Relaxed surfaces of Ba2AlGe2 (C2/m)

Miller indices refer to the conventional cell with roughly a = 18.1 Å, b = 4.4 Å, c = 8.6 Å, beta = 92.9°. A slab's termination, or an adsorbate's site, needn't be the most stable one. Unless it was free, the lattice is the bulk crystal's, which may come from another functional.

A (100) slab (4 Al, 8 Ba and 8 Ge atoms, net moment 0.9 μB), relaxed in r2SCAN:
20
Lattice="4.4009 0 0 0 8.623 0 0 0 31.4756" pbc="T T F"
Ba 0 1.096 7.95
Ba 2.2 4.883 9.029
Ge 2.2 8.027 9.35
Ge 0 2.991 10.609
Al 2.2 1.39 10.907
Al 2.2 6.919 11.637
Ge 0 5.315 11.822
Ge 2.2 0.288 13.25
Ba 2.2 3.475 13.425
Ba 0 7.028 14.616
Ba 2.2 1.168 16.859
Ba 0 4.721 18.05
Ge 0 7.908 18.225
Ge 2.2 2.881 19.654
Al 0 1.277 19.838
Al 0 6.805 20.569
Ge 2.2 5.204 20.867
Ge 0 0.168 22.126
Ba 0 3.312 22.446
Ba 2.2 7.099 23.526
